Relaxed structures from a DFT study of P on Si's site in Si3N4 (P63/m)

They can include metastable forms and reference structures, such as a clean host or a free molecule. Learned potentials proposed many of the starting structures, and made any amorphous part.

A periodic cell (N96PSi71, charge +1), relaxed in HSE06:
168
Lattice="0 -13.1593 0 11.3963 -6.5797 0 -3.7988 6.5797 11.6104" pbc="T T T"
N 8.651 -15.339 0.725
Si 5.392 -14.676 0.724
Si 10.017 -14.286 0.725
N 5.196 -12.951 0.725
N 1.38 -11.189 0.726
N 8.965 -11.194 0.726
Si -0.196 -10.499 0.726
Si 7.382 -10.484 0.726
N 7.6 -8.771 0.727
N 0.068 -8.737 0.726
N 4.821 -8.736 0.726
P 1.584 -8.085 0.726
Si 9.194 -8.102 0.728
Si 6.235 -7.719 0.726
N 1.41 -6.437 0.726
N 9.018 -6.376 0.727
N 5.178 -4.605 0.726
Si 3.594 -3.909 0.726
N 1.022 -2.177 0.728
N 3.801 -2.196 0.725
Si 2.423 -1.155 0.727
N 2.393 -8.522 2.102
N 10.382 -17.548 2.171
Si 7.818 -15.829 2.177
N 6.236 -15.121 2.172
N 2.391 -13.366 2.179
N 10.002 -13.36 2.178
Si 5.174 -12.005 2.178
Si 2.206 -11.648 2.181
Si 9.802 -11.634 2.178
N 3.79 -10.955 2.174
N 6.57 -10.979 2.177
Si 4.023 -9.253 2.16
N 10.024 -8.559 2.181
N 6.197 -6.776 2.176
Si 1.379 -5.428 2.194
Si 8.981 -5.425 2.175
Si 6.014 -5.052 2.177
N 0.006 -4.396 2.163
N 2.783 -4.427 2.17
N 7.606 -4.382 2.175
Si 0.215 -2.673 2.179
N 8.616 -15.33 3.63
Si 5.392 -14.679 3.625
Si 10.009 -14.309 3.633
N 5.2 -12.954 3.626
N 1.375 -11.181 3.626
N 8.969 -11.19 3.627
Si -0.213 -10.49 3.632
Si 7.383 -10.486 3.629
N -0.007 -8.773 3.611
N 7.59 -8.771 3.63
N 4.79 -8.728 3.612
Si 1.567 -8.095 3.629
Si 9.186 -8.101 3.631
Si 6.215 -7.724 3.625
N 1.41 -6.38 3.628
N 9.015 -6.375 3.625
N 5.174 -4.609 3.627
Si 3.589 -3.911 3.627
N 1.02 -2.179 3.631
N 3.8 -2.198 3.619
Si 2.421 -1.156 3.631
Si 5.176 -12.008 5.081
Si 2.208 -11.64 5.081
N 3.798 -10.965 5.074
N 6.575 -10.983 5.079
Si 4.006 -9.253 5.073
N 2.417 -8.554 5.059
N -1.406 -6.783 5.081
N 6.189 -6.783 5.078
Si 1.379 -5.425 5.086
Si 8.976 -5.429 5.079
Si -1.592 -5.059 5.081
Si 6.007 -5.058 5.08
N 0 -4.388 5.076
N 2.781 -4.41 5.077
N 7.599 -4.388 5.081
Si 0.21 -2.672 5.084
Si 7.807 -2.672 5.082
N -1.376 -1.974 5.086
N 6.224 -1.969 5.078
N 2.387 -0.204 5.079
N -1.019 2.173 5.08
N 8.614 -15.333 6.533
N 5.205 -12.956 6.532
N 1.374 -11.187 6.531
N 8.969 -11.19 6.532
Si -0.212 -10.488 6.532
Si 7.383 -10.488 6.531
N -0.003 -8.774 6.526
N 7.594 -8.773 6.539
N 4.811 -8.749 6.522
Si 1.587 -8.102 6.526
Si 9.184 -8.103 6.537
Si -1.382 -7.733 6.533
Si 6.216 -7.731 6.527
N 1.408 -6.379 6.53
N 9.007 -6.379 6.532
N 5.17 -4.61 6.531
Si 3.586 -3.906 6.531
N 1.013 -2.171 6.539
N 3.795 -2.193 6.528
Si 5.387 -1.521 6.53
Si 2.417 -1.151 6.533
Si 5.177 -12.009 7.983
N 3.8 -10.966 7.982
N 6.578 -10.985 7.984
Si 4.009 -9.252 7.976
N 2.425 -8.549 7.977
N -1.409 -6.785 7.985
N 6.191 -6.783 7.981
Si 1.379 -5.429 7.982
Si -1.591 -5.061 7.982
Si 6.005 -5.058 7.981
N 0 -4.387 7.985
N 2.776 -4.404 7.983
N 7.597 -4.388 7.989
Si 0.208 -2.674 7.988
Si 7.807 -2.672 7.984
N -1.381 -1.976 8.003
N 6.222 -1.972 7.983
N 2.388 -0.203 7.984
Si -2.42 1.155 7.975
Si 2.209 1.521 7.982
N -1.017 2.169 7.985
Si 7.384 -10.49 9.431
N 0.001 -8.778 9.439
N 4.816 -8.749 9.428
Si 1.593 -8.101 9.433
Si -1.377 -7.737 9.434
Si 6.21 -7.729 9.428
N 1.402 -6.376 9.435
N -2.424 -4.602 9.436
N 5.17 -4.611 9.435
Si 3.584 -3.905 9.433
N 3.791 -2.191 9.435
N 0.991 -2.149 9.449
Si -2.232 -1.516 9.434
Si 5.387 -1.521 9.435
Si 2.416 -1.145 9.437
N -2.388 0.199 9.433
N 5.215 0.206 9.439
N 1.376 1.972 9.436
Si -0.209 2.668 9.435
N -2.778 4.4 9.436
N 7.59 -8.773 9.453
Si 5.182 -12.005 10.888
N 3.807 -10.961 10.888
N 6.583 -10.968 10.892
Si 4.019 -9.249 10.883
N 2.437 -8.542 10.887
N -1.408 -6.786 10.886
N 6.203 -6.78 10.883
Si 1.375 -5.425 10.884
Si -1.592 -5.069 10.882
Si 6.003 -5.054 10.885
N -0.009 -4.376 10.887
N 2.772 -4.399 10.885
N 7.604 -4.396 10.901
Si 0.224 -2.673 10.902
Si 7.813 -2.673 10.888
N 6.225 -1.979 10.885
N 2.398 -0.196 10.886
Si -2.42 1.151 10.868
Si 2.215 1.527 10.885
N -1.015 2.152 10.892
N -1.406 -1.943 10.96

A periodic cell (N96PSi71, charge -1), relaxed in HSE06:
168
Lattice="0 -13.1593 0 11.3963 -6.5797 0 -3.7988 6.5797 11.6104" pbc="T T T"
N 8.621 -15.329 0.712
Si 5.392 -14.68 0.722
Si 10.025 -14.313 0.703
N 5.203 -12.961 0.721
N 1.371 -11.196 0.725
N 8.968 -11.188 0.726
Si -0.212 -10.488 0.719
Si 7.38 -10.475 0.75
N 0.003 -8.776 0.706
N 4.806 -8.78 0.744
N 7.584 -8.755 0.733
Si 1.589 -8.101 0.719
Si 9.183 -8.099 0.746
N 1.412 -6.377 0.724
N 8.989 -6.371 0.728
N 5.187 -4.534 0.709
Si 3.582 -3.893 0.723
N 1.032 -2.19 0.722
N 3.797 -2.183 0.726
Si 2.414 -1.154 0.726
Si 6.191 -7.734 0.817
N 10.381 -17.558 2.171
Si 7.822 -15.825 2.169
N 6.235 -15.124 2.171
N 2.371 -13.375 2.181
N 10.009 -13.378 2.156
Si 5.197 -12.019 2.181
Si 2.196 -11.658 2.179
Si 9.802 -11.652 2.182
N 3.792 -11.004 2.184
N 6.578 -11.003 2.179
Si 3.988 -9.306 2.173
N 2.415 -8.568 2.169
N 10.058 -8.513 2.169
N 5.987 -6.73 2.227
Si 1.378 -5.428 2.179
Si 8.99 -5.438 2.189
Si 6.013 -4.99 2.162
N 0.001 -4.389 2.172
N 2.792 -4.415 2.178
N 7.617 -4.383 2.163
Si 0.207 -2.67 2.179
N 8.623 -15.329 3.625
Si 5.394 -14.689 3.628
Si 10.028 -14.308 3.622
N 5.205 -12.971 3.628
N 8.96 -11.287 3.626
N 1.367 -11.202 3.63
Si -0.212 -10.488 3.627
Si 7.408 -10.424 3.628
N 0.004 -8.777 3.625
N 4.79 -8.792 3.627
N 7.673 -8.825 3.629
Si 1.594 -8.101 3.626
Si 9.134 -8.128 3.629
P 4.977 -7.084 3.628
N 1.387 -6.38 3.628
N 9.041 -6.367 3.628
N 5.227 -4.476 3.628
Si 3.588 -3.896 3.629
N 1.032 -2.198 3.632
N 3.796 -2.185 3.63
Si 2.411 -1.16 3.635
N 5.987 -6.73 5.028
Si 5.197 -12.019 5.076
Si 2.197 -11.659 5.081
N 3.792 -11.004 5.072
N 6.579 -11.004 5.076
Si 3.988 -9.306 5.081
N 2.415 -8.568 5.084
N -1.387 -6.797 5.087
Si 1.379 -5.427 5.077
Si 8.989 -5.438 5.067
Si -1.594 -5.071 5.069
Si 6.012 -4.99 5.095
N 0.002 -4.389 5.087
N 2.793 -4.414 5.081
N 7.616 -4.383 5.09
Si 0.208 -2.669 5.086
Si 7.821 -2.667 5.081
N 6.235 -1.965 5.085
N -1.338 -1.933 5.09
N 2.371 -0.217 5.09
N -1.015 2.181 5.083
Si 6.192 -7.733 6.438
N 8.619 -15.33 6.538
N 5.203 -12.961 6.535
N 1.371 -11.199 6.535
N 8.969 -11.186 6.526
Si -0.211 -10.489 6.534
Si 7.379 -10.474 6.505
N 0.003 -8.777 6.544
N 4.807 -8.78 6.51
N 7.584 -8.755 6.524
Si 1.59 -8.1 6.532
Si 9.184 -8.1 6.512
Si -1.373 -7.735 6.535
N 1.413 -6.376 6.532
N 8.989 -6.372 6.527
N 5.186 -4.534 6.547
Si 3.582 -3.892 6.537
N 1.032 -2.189 6.544
N 3.797 -2.182 6.535
Si 5.392 -1.521 6.536
Si 2.415 -1.153 6.549
N 6.167 -6.784 7.927
Si 5.181 -12.006 7.979
N 3.797 -10.969 7.979
N 6.58 -10.983 7.973
Si 4.013 -9.255 7.971
N 2.428 -8.549 7.981
N -1.406 -6.781 7.985
Si 1.378 -5.424 7.982
Si -1.595 -5.055 7.975
Si 6.002 -5.057 7.978
N -0.002 -4.385 7.989
N 2.78 -4.405 7.986
N 7.595 -4.385 7.989
Si 0.21 -2.67 7.988
Si 7.808 -2.671 7.987
N -1.374 -1.965 7.978
N 6.228 -1.961 7.991
N 2.386 -0.206 8.006
Si -2.427 1.151 7.977
Si 2.209 1.516 7.987
N -1.021 2.17 7.984
Si 7.381 -10.483 9.424
N 0 -8.773 9.436
N 4.82 -8.751 9.419
N 7.595 -8.769 9.422
Si 1.592 -8.097 9.431
Si -1.38 -7.731 9.435
Si 6.218 -7.724 9.393
N 1.408 -6.373 9.433
N -2.429 -4.608 9.432
N 5.169 -4.611 9.433
Si 3.585 -3.904 9.442
N 1.017 -2.172 9.444
N 3.797 -2.189 9.442
Si -2.209 -1.52 9.426
Si 5.388 -1.516 9.442
N -2.395 0.205 9.431
N 5.203 0.207 9.435
N 1.371 1.968 9.435
Si -0.213 2.671 9.434
N -2.78 4.407 9.437
Si 2.417 -1.147 9.472
Si 5.174 -12.006 10.888
N 3.798 -10.963 10.873
N 6.578 -10.987 10.879
Si 4.014 -9.25 10.872
N 2.432 -8.541 10.878
N -1.413 -6.783 10.885
N 6.191 -6.783 10.86
Si 1.383 -5.425 10.889
Si -1.592 -5.06 10.882
Si 6.001 -5.058 10.886
N -0.002 -4.389 10.887
N 2.781 -4.402 10.892
N 7.595 -4.387 10.883
Si 0.212 -2.675 10.892
Si 7.805 -2.672 10.89
N -1.373 -1.969 10.88
N 6.222 -1.964 10.892
N 2.369 -0.205 10.937
Si -2.424 1.153 10.884
Si 2.206 1.522 10.89
N -1.019 2.171 10.885

A periodic cell (N96PSi71, charge +1), relaxed in DD-r2SCAN (24.8% exact exchange):
168
Lattice="0 -13.1054 0 11.3496 -6.5527 0 -3.7832 6.5527 11.5686" pbc="T T T"
N 8.613 -15.278 0.722
Si 5.368 -14.614 0.722
Si 9.974 -14.23 0.723
N 5.174 -12.895 0.723
N 1.376 -11.144 0.723
N 8.931 -11.149 0.723
Si -0.193 -10.457 0.724
Si 7.354 -10.442 0.723
N 0.068 -8.702 0.723
N 4.799 -8.702 0.723
N 7.569 -8.735 0.724
P 1.576 -8.05 0.723
Si 9.155 -8.067 0.725
Si 6.207 -7.69 0.723
N 1.404 -6.409 0.723
N 8.981 -6.347 0.724
N 5.159 -4.587 0.723
Si 3.582 -3.893 0.723
N 1.016 -2.169 0.725
N 3.785 -2.187 0.722
Si 2.411 -1.153 0.724
N 2.38 -8.487 2.095
N 10.341 -17.475 2.163
Si 7.783 -15.764 2.169
N 6.207 -15.058 2.164
N 2.381 -13.313 2.171
N 9.961 -13.308 2.17
Si 5.154 -11.954 2.17
Si 2.198 -11.603 2.173
Si 9.763 -11.589 2.17
N 3.774 -10.91 2.166
N 6.546 -10.933 2.169
Si 4.003 -9.215 2.153
N 9.98 -8.523 2.173
N 6.171 -6.751 2.168
Si 1.375 -5.404 2.186
Si 8.946 -5.401 2.168
Si 5.99 -5.034 2.169
N 0.006 -4.378 2.156
N 2.774 -4.408 2.162
N 7.574 -4.364 2.167
Si 0.211 -2.661 2.171
N 8.578 -15.268 3.617
Si 5.368 -14.617 3.612
Si 9.966 -14.253 3.62
N 5.179 -12.899 3.613
N 1.372 -11.136 3.613
N 8.934 -11.146 3.614
Si -0.21 -10.448 3.619
Si 7.355 -10.443 3.616
N -0.007 -8.737 3.598
N 4.768 -8.694 3.599
N 7.559 -8.735 3.617
Si 1.559 -8.059 3.616
Si 9.147 -8.066 3.618
Si 6.188 -7.695 3.612
N 1.404 -6.352 3.615
N 8.978 -6.346 3.612
N 5.155 -4.591 3.614
Si 3.577 -3.896 3.614
N 1.014 -2.172 3.618
N 3.784 -2.189 3.607
Si 2.41 -1.154 3.618
N 2.405 -8.518 5.042
Si 5.157 -11.957 5.062
Si 2.2 -11.595 5.063
N 3.783 -10.92 5.056
N 6.55 -10.937 5.061
Si 3.987 -9.214 5.055
N -1.4 -6.758 5.062
N 6.163 -6.757 5.059
Si 1.375 -5.4 5.068
Si 8.941 -5.405 5.061
Si -1.585 -5.041 5.063
Si 5.983 -5.04 5.062
N 0 -4.37 5.058
N 2.771 -4.39 5.059
N 7.567 -4.37 5.062
Si 0.207 -2.661 5.065
Si 7.772 -2.661 5.064
N -1.373 -1.965 5.067
N 6.196 -1.96 5.06
N 2.378 -0.206 5.061
N -1.013 2.165 5.061
N 8.577 -15.272 6.509
N 5.184 -12.9 6.508
N 1.37 -11.143 6.507
N 8.934 -11.145 6.508
Si -0.208 -10.446 6.509
Si 7.356 -10.445 6.507
N -0.003 -8.738 6.502
N 4.79 -8.714 6.499
N 7.563 -8.737 6.515
Si 1.579 -8.066 6.503
Si 9.145 -8.067 6.513
Si -1.379 -7.703 6.509
Si 6.188 -7.702 6.504
N 8.97 -6.35 6.508
N 1.402 -6.35 6.506
N 5.151 -4.592 6.508
Si 3.574 -3.891 6.507
N 1.006 -2.163 6.515
N 3.78 -2.184 6.505
Si 5.364 -1.512 6.507
Si 2.406 -1.149 6.509
Si 3.989 -9.214 7.948
N 2.412 -8.513 7.948
Si -2.409 1.152 7.947
Si 5.157 -11.957 7.955
N 3.784 -10.921 7.954
N 6.553 -10.939 7.955
N -1.404 -6.759 7.956
N 6.166 -6.757 7.952
Si 1.375 -5.405 7.954
Si -1.583 -5.043 7.953
Si 5.981 -5.04 7.952
N 0 -4.369 7.957
N 2.767 -4.385 7.954
N 7.566 -4.37 7.96
Si 0.204 -2.662 7.959
Si 7.772 -2.66 7.955
N -1.378 -1.967 7.974
N 6.194 -1.963 7.955
N 2.378 -0.204 7.955
Si 2.2 1.512 7.954
N -1.011 2.161 7.956
Si 7.356 -10.448 9.397
N 0.001 -8.742 9.405
N 4.795 -8.715 9.395
N 7.559 -8.737 9.418
Si 1.585 -8.065 9.399
Si -1.374 -7.707 9.4
Si 6.183 -7.699 9.394
N 1.396 -6.347 9.401
N -2.412 -4.584 9.402
N 5.15 -4.593 9.401
Si 3.572 -3.89 9.399
N 3.776 -2.182 9.401
N 0.985 -2.142 9.415
Si -2.224 -1.507 9.399
Si 5.364 -1.512 9.401
Si 2.405 -1.142 9.403
N -2.379 0.201 9.4
N 5.193 0.207 9.405
N 1.372 1.962 9.402
Si -0.206 2.656 9.401
N -2.769 4.381 9.402
Si 5.162 -11.954 10.849
N 3.791 -10.917 10.849
Si 4 -9.211 10.843
N 2.424 -8.506 10.847
N -1.402 -6.761 10.846
N 6.178 -6.755 10.844
Si 1.371 -5.401 10.844
Si -1.585 -5.051 10.843
Si 5.98 -5.036 10.845
N -0.009 -4.358 10.848
N 2.762 -4.38 10.846
Si 7.778 -2.661 10.848
N 6.197 -1.97 10.846
N 2.388 -0.198 10.847
Si -2.409 1.149 10.829
Si 2.207 1.518 10.846
N 6.558 -10.922 10.853
N 7.572 -4.378 10.861
Si 0.22 -2.662 10.862
N -1.403 -1.934 10.921
N -1.01 2.145 10.853

A periodic cell (N96PSi71, charge -1), relaxed in DD-r2SCAN (24.8% exact exchange):
168
Lattice="0 -13.1054 0 11.3496 -6.5527 0 -3.7832 6.5527 11.5686" pbc="T T T"
N 8.583 -15.267 0.709
Si 5.369 -14.617 0.719
Si 9.982 -14.256 0.701
N 5.181 -12.905 0.719
N 1.366 -11.152 0.722
N 8.933 -11.143 0.724
Si -0.209 -10.445 0.717
Si 7.352 -10.432 0.747
N 0.003 -8.74 0.704
N 4.784 -8.744 0.741
N 7.553 -8.719 0.731
Si 1.582 -8.065 0.718
Si 9.144 -8.063 0.744
N 1.406 -6.348 0.723
N 8.952 -6.342 0.725
N 5.167 -4.518 0.708
Si 3.57 -3.878 0.722
N 1.025 -2.182 0.72
N 3.781 -2.174 0.724
Si 2.402 -1.151 0.724
Si 6.164 -7.705 0.816
N 9.967 -13.325 2.149
N 10.34 -17.484 2.164
Si 7.787 -15.758 2.161
N 6.207 -15.059 2.164
N 2.361 -13.323 2.173
Si 5.177 -11.967 2.173
Si 2.187 -11.613 2.171
Si 9.762 -11.606 2.175
N 3.775 -10.959 2.176
N 6.552 -10.957 2.17
Si 3.969 -9.269 2.164
N 2.402 -8.533 2.162
N 10.014 -8.476 2.162
N 5.965 -6.704 2.221
Si 1.374 -5.403 2.172
Si 8.954 -5.412 2.181
Si 5.99 -4.97 2.156
N 0.001 -4.371 2.165
N 2.783 -4.395 2.171
N 7.585 -4.363 2.155
Si 0.203 -2.658 2.172
N 8.585 -15.266 3.612
Si 5.37 -14.625 3.616
Si 9.985 -14.251 3.609
N 5.183 -12.915 3.615
N 1.362 -11.157 3.617
N 8.924 -11.24 3.613
Si -0.21 -10.446 3.615
Si 7.377 -10.381 3.615
N 4.767 -8.759 3.614
N 7.642 -8.79 3.617
N 0.004 -8.741 3.613
Si 1.585 -8.065 3.614
Si 9.095 -8.09 3.617
P 4.962 -7.063 3.615
N 1.379 -6.351 3.615
N 9.002 -6.337 3.615
N 5.209 -4.455 3.615
Si 3.576 -3.88 3.617
N 1.025 -2.189 3.62
N 3.78 -2.175 3.617
Si 2.399 -1.157 3.622
N 5.965 -6.704 5.009
Si 8.953 -5.413 5.049
Si 5.177 -11.968 5.058
Si 2.188 -11.614 5.063
N 3.775 -10.959 5.054
N 6.552 -10.957 5.059
Si 3.969 -9.269 5.064
N 2.402 -8.533 5.066
N -1.382 -6.771 5.069
Si 1.374 -5.402 5.059
Si -1.587 -5.052 5.051
Si 5.989 -4.97 5.076
N 0.001 -4.37 5.069
N 2.783 -4.394 5.062
N 7.585 -4.363 5.073
Si 0.204 -2.657 5.068
Si 7.786 -2.654 5.063
N 6.207 -1.954 5.067
N -1.335 -1.924 5.072
N 2.361 -0.218 5.072
N -1.009 2.173 5.065
Si 6.165 -7.704 6.414
N 8.582 -15.268 6.515
N 5.181 -12.905 6.512
N 1.367 -11.154 6.512
N 8.934 -11.141 6.503
Si -0.208 -10.446 6.51
Si 7.351 -10.432 6.482
N 0.002 -8.741 6.52
N 4.785 -8.745 6.486
N 7.553 -8.72 6.5
Si 1.582 -8.064 6.508
Si 9.145 -8.064 6.49
Si -1.369 -7.704 6.512
N 1.407 -6.347 6.508
N 8.951 -6.343 6.505
N 5.166 -4.518 6.523
Si 3.57 -3.877 6.513
N 1.025 -2.18 6.521
N 3.781 -2.173 6.512
Si 5.368 -1.511 6.513
Si 2.403 -1.15 6.526
N 6.554 -10.936 7.945
Si 3.993 -9.216 7.943
N 6.142 -6.758 7.899
Si -1.588 -5.036 7.947
Si 5.978 -5.038 7.949
N -1.371 -1.955 7.95
Si -2.415 1.15 7.949
Si 5.161 -11.954 7.951
N 3.781 -10.923 7.95
N 2.415 -8.513 7.953
N -1.401 -6.756 7.956
Si 1.374 -5.399 7.953
N -0.002 -4.367 7.96
N 2.771 -4.385 7.957
N 7.564 -4.366 7.961
Si 0.206 -2.658 7.959
Si 7.773 -2.659 7.959
N 6.2 -1.951 7.962
N 2.376 -0.207 7.977
Si 2.2 1.507 7.959
N -1.015 2.163 7.955
Si 7.354 -10.44 9.39
N 0 -8.736 9.402
N 4.797 -8.716 9.385
N 7.564 -8.732 9.388
Si 1.584 -8.06 9.398
Si -1.376 -7.701 9.401
Si 6.191 -7.694 9.359
N 1.402 -6.344 9.399
N -2.417 -4.59 9.398
N 5.149 -4.593 9.399
Si 3.573 -3.888 9.408
N 1.011 -2.164 9.411
N 3.781 -2.179 9.409
Si -2.202 -1.51 9.393
Si 5.365 -1.507 9.409
Si 2.405 -1.145 9.439
N -2.386 0.207 9.398
N 5.181 0.209 9.401
N 1.368 1.959 9.402
Si -0.209 2.66 9.401
N -2.771 4.388 9.404
Si 5.154 -11.954 10.849
N 3.782 -10.917 10.835
N 6.552 -10.94 10.84
Si 3.994 -9.211 10.833
N 2.419 -8.505 10.839
N -1.407 -6.757 10.846
N 6.165 -6.757 10.821
Si 1.379 -5.4 10.849
Si -1.585 -5.042 10.843
Si 5.977 -5.04 10.847
N -0.002 -4.371 10.848
N 7.563 -4.368 10.844
N -1.37 -1.96 10.841
Si -2.413 1.15 10.846
N -1.013 2.164 10.846
N 2.771 -4.382 10.852
Si 0.208 -2.663 10.853
Si 7.77 -2.66 10.851
N 6.195 -1.954 10.853
N 2.359 -0.206 10.899
Si 2.198 1.514 10.852

A periodic cell (N96PSi71, charge +1), relaxed in r2SCAN:
168
Lattice="0 -13.173 0 11.4081 -6.5865 0 -3.8027 6.5865 11.6245" pbc="T T T"
N 8.657 -15.356 0.725
Si 5.396 -14.689 0.725
Si 10.024 -14.302 0.726
N 5.202 -12.963 0.726
N 1.383 -11.202 0.727
N 8.976 -11.206 0.727
Si -0.194 -10.512 0.727
Si 7.392 -10.496 0.727
N 7.608 -8.78 0.728
N 0.066 -8.747 0.727
N 4.825 -8.746 0.727
P 1.584 -8.092 0.727
Si 9.202 -8.108 0.728
Si 6.239 -7.729 0.727
N 1.41 -6.441 0.727
N 9.027 -6.381 0.728
N 5.184 -4.611 0.727
Si 3.6 -3.913 0.727
N 1.021 -2.179 0.729
N 3.805 -2.198 0.726
Si 2.423 -1.158 0.728
N 2.395 -8.531 2.107
N 10.394 -17.566 2.174
Si 7.823 -15.845 2.18
N 6.24 -15.136 2.174
N 2.393 -13.381 2.181
N 10.011 -13.376 2.181
Si 5.181 -12.016 2.181
Si 2.21 -11.663 2.183
Si 9.813 -11.649 2.18
N 3.794 -10.967 2.176
N 6.58 -10.99 2.179
Si 4.025 -9.263 2.163
N 10.033 -8.566 2.184
N 6.203 -6.785 2.178
Si 1.382 -5.431 2.197
Si 8.992 -5.429 2.178
Si 6.02 -5.06 2.18
N 0.006 -4.4 2.167
N 2.788 -4.431 2.173
N 7.613 -4.387 2.177
Si 0.213 -2.675 2.181
N 8.623 -15.347 3.635
Si 5.396 -14.692 3.63
Si 10.017 -14.326 3.637
N 5.206 -12.966 3.631
N 1.378 -11.194 3.631
N 8.979 -11.203 3.632
Si -0.211 -10.502 3.637
Si 7.393 -10.497 3.633
N -0.008 -8.782 3.615
N 7.598 -8.78 3.634
N 4.793 -8.738 3.617
Si 1.567 -8.101 3.634
Si 9.195 -8.107 3.636
Si 6.22 -7.734 3.629
N 1.412 -6.385 3.633
N 9.024 -6.379 3.63
N 5.181 -4.615 3.631
Si 3.596 -3.916 3.632
N 1.019 -2.182 3.635
N 3.803 -2.2 3.624
Si 2.422 -1.16 3.635
Si 5.183 -12.019 5.087
Si 2.211 -11.655 5.087
N 3.802 -10.977 5.08
N 6.584 -10.994 5.085
Si 4.008 -9.262 5.08
N 2.418 -8.562 5.066
N -1.408 -6.792 5.087
N 6.194 -6.792 5.084
Si 1.382 -5.428 5.093
Si 8.987 -5.433 5.085
Si -1.593 -5.067 5.087
Si 6.014 -5.066 5.086
N 0 -4.393 5.082
N 2.785 -4.413 5.083
N 7.606 -4.392 5.087
Si 0.208 -2.674 5.09
Si 7.812 -2.675 5.088
N -1.379 -1.974 5.092
N 6.228 -1.969 5.084
N 2.389 -0.207 5.086
N -1.018 2.175 5.086
N 8.621 -15.35 6.541
N 5.211 -12.967 6.54
N 1.376 -11.2 6.539
N 8.98 -11.203 6.54
Si -0.209 -10.5 6.54
Si 7.393 -10.499 6.539
N -0.003 -8.783 6.534
N 4.814 -8.758 6.53
N 7.602 -8.782 6.547
Si 1.587 -8.108 6.535
Si 9.193 -8.109 6.544
Si -1.386 -7.743 6.541
Si 6.22 -7.741 6.536
N 1.41 -6.383 6.538
N 9.017 -6.384 6.54
N 5.177 -4.616 6.539
Si 3.592 -3.911 6.539
N 1.012 -2.174 6.546
N 3.799 -2.195 6.537
Si 5.392 -1.519 6.538
Si 2.418 -1.155 6.541
Si 5.184 -12.019 7.993
N 3.803 -10.978 7.992
N 6.586 -10.996 7.994
Si 4.01 -9.261 7.986
N 2.425 -8.557 7.987
N -1.411 -6.794 7.995
N 6.197 -6.792 7.99
Si 1.382 -5.433 7.992
Si -1.592 -5.069 7.991
Si 6.012 -5.066 7.991
N 0 -4.391 7.995
N 2.781 -4.408 7.992
N 7.605 -4.393 7.999
Si 0.205 -2.676 7.998
Si 7.812 -2.674 7.994
N -1.384 -1.977 8.012
N 6.226 -1.972 7.993
N 2.39 -0.205 7.994
Si -2.421 1.158 7.985
Si 2.212 1.52 7.992
N -1.017 2.172 7.994
Si 7.394 -10.502 9.442
N 4.819 -8.759 9.44
Si 1.594 -8.106 9.445
Si -1.381 -7.747 9.445
Si 6.215 -7.739 9.439
N 1.404 -6.38 9.446
N -2.425 -4.608 9.448
N 5.176 -4.617 9.447
Si 3.59 -3.91 9.444
N 3.795 -2.193 9.446
Si -2.235 -1.515 9.444
Si 5.392 -1.52 9.446
Si 2.417 -1.148 9.448
N -2.391 0.202 9.445
N 1.379 1.972 9.447
Si -0.207 2.67 9.446
N -2.783 4.404 9.448
N 0.001 -8.787 9.45
N 7.598 -8.782 9.464
N 0.991 -2.153 9.461
N 5.221 0.208 9.45
Si 5.189 -12.016 10.901
N 3.811 -10.973 10.901
N 6.591 -10.979 10.905
Si 4.02 -9.259 10.896
N 2.437 -8.55 10.9
N -1.41 -6.795 10.899
N 6.208 -6.789 10.896
Si 1.379 -5.43 10.897
Si -1.593 -5.077 10.895
Si 6.01 -5.062 10.898
N -0.008 -4.381 10.9
N 2.777 -4.403 10.898
N 7.611 -4.4 10.914
Si 0.222 -2.676 10.915
Si 7.818 -2.675 10.901
N 6.23 -1.979 10.899
N 2.399 -0.199 10.9
Si -2.421 1.155 10.881
Si 2.218 1.526 10.898
N -1.015 2.155 10.905
N -1.408 -1.945 10.972
